Relaxed point defects in BaZnTiSe4 (P4/nbm)

Each is one defect in a periodic cell, named by the atoms that it adds and removes. Nearby atoms may have rearranged, and its site needn't be the most stable one. Unless it was free, the lattice is the bulk crystal's, which may come from another functional.

Br in place of one Se atom (Ba8BrSe31Ti8Zn8, charge -1), relaxed in r2SCAN+rVV10:
56
Lattice="0 0 -12.0858 8.2095 8.2095 -6.0429 8.2095 -8.2095 -6.0429" pbc="T T T"
Se 11.574 -0.663 -19.642
Ti 10.251 -2.046 -18.208
Ba 14.347 -2.025 -18.15
Ba 10.265 2.113 -18.179
Ba 10.235 -6.147 -18.149
Se 7.473 -4.765 -16.678
Se 11.594 -3.412 -16.72
Se 12.981 0.723 -16.679
Se 11.579 4.831 -16.665
Se 7.512 3.385 -16.649
Br 8.949 -0.7 -16.526
Zn 6.152 -6.122 -15.117
Zn 6.149 2.058 -15.098
Zn 14.326 2.053 -15.118
Zn 10.235 6.173 -15.112
Zn 10.497 -2.301 -14.949
Se 7.49 -7.469 -13.564
Se 4.817 -4.767 -13.57
Se 3.378 -0.681 -13.564
Se 15.671 0.712 -13.567
Se 4.81 3.415 -13.561
Se 12.985 3.403 -13.571
Se 8.899 4.822 -13.561
Se 8.922 -3.424 -13.528
Se 11.613 -0.708 -13.541
Se 7.481 0.711 -13.547
Ba 10.26 -6.153 -12.051
Ti 6.134 -6.133 -12.096
Ti 2.037 -2.027 -12.091
Ba 6.137 -2.028 -12.075
Ti 10.242 -2.04 -12.053
Ti 6.139 2.07 -12.076
Ba 10.237 2.068 -12.077
Ti 10.234 6.171 -12.091
Ba 14.359 -2.046 -12.049
Se 7.465 -4.798 -10.612
Se 11.584 -3.39 -10.597
Se 0.697 -0.678 -10.617
Se 8.895 -0.68 -10.607
Se 4.797 0.721 -10.602
Se 13.015 0.733 -10.613
Se 7.477 3.416 -10.606
Se 11.579 4.829 -10.623
Se 8.893 7.519 -10.617
Zn 10.233 -2.03 -9.083
Zn 6.159 2.048 -9.055
Se 8.895 -3.393 -7.552
Se 3.366 -0.688 -7.52
Se 7.505 0.689 -7.487
Se 4.822 3.404 -7.509
Se 8.905 4.836 -7.519
Ti 6.134 -6.132 -6.055
Ba 6.109 -2.055 -6.092
Ti 6.155 2.057 -6.03
Se 4.829 0.69 -4.563
Zn 2.038 -2.026 -3.027

Br in place of one Se atom (Ba8BrSe31Ti8Zn8, atomic moments summing to 0.9 μB), relaxed in r2SCAN+rVV10:
56
Lattice="0 0 -12.0858 8.2095 8.2095 -6.0429 8.2095 -8.2095 -6.0429" pbc="T T T"
Se 11.627 -0.656 -19.703
Ti 10.259 -2.051 -18.289
Ba 10.276 2.059 -18.183
Ba 10.256 -6.112 -18.143
Ba 14.319 -2.043 -18.138
Ti 14.349 2.051 -18.149
Se 7.496 -4.78 -16.685
Se 11.609 -3.405 -16.707
Se 12.989 0.716 -16.682
Se 7.521 3.378 -16.663
Se 11.59 4.817 -16.676
Br 8.96 -0.745 -16.504
Zn 6.17 -6.134 -15.125
Zn 14.344 2.043 -15.126
Zn 6.16 2.053 -15.104
Zn 10.251 6.159 -15.114
Zn 10.508 -2.31 -14.955
Se 7.5 -7.487 -13.565
Se 4.822 -4.794 -13.572
Se 3.392 -0.695 -13.559
Se 15.697 0.712 -13.566
Se 4.82 3.395 -13.558
Se 13.007 3.392 -13.572
Se 8.905 4.822 -13.556
Se 8.927 -3.421 -13.518
Se 11.627 -0.724 -13.523
Se 7.497 0.713 -13.546
Ba 6.15 -2.05 -12.085
Ti 2.051 -2.037 -12.093
Ti 10.252 -2.047 -12.062
Ba 14.369 -2.047 -12.061
Ti 6.153 2.06 -12.083
Ba 10.263 2.058 -12.09
Ti 10.249 6.159 -12.093
Se 7.475 -4.825 -10.639
Se 11.6 -3.392 -10.625
Se 0.714 -0.693 -10.627
Se 8.902 -0.693 -10.634
Se 4.818 0.711 -10.618
Se 13.035 0.737 -10.639
Se 7.502 3.391 -10.62
Se 8.904 7.497 -10.627
Zn 10.245 -2.037 -9.104
Zn 6.176 2.036 -9.062
Se 8.868 -3.418 -7.614
Se 3.387 -0.709 -7.514
Se 7.523 0.69 -7.485
Se 4.835 3.38 -7.505
Se 8.92 4.828 -7.514
Ti 6.161 -6.136 -6.064
Ba 6.152 -2.061 -6.094
Ba 2.051 2.049 -6.022
Ti 6.17 2.043 -6.035
Se 3.393 -3.383 -4.591
Se 4.832 0.693 -4.574
Zn 2.055 -2.04 -3.03
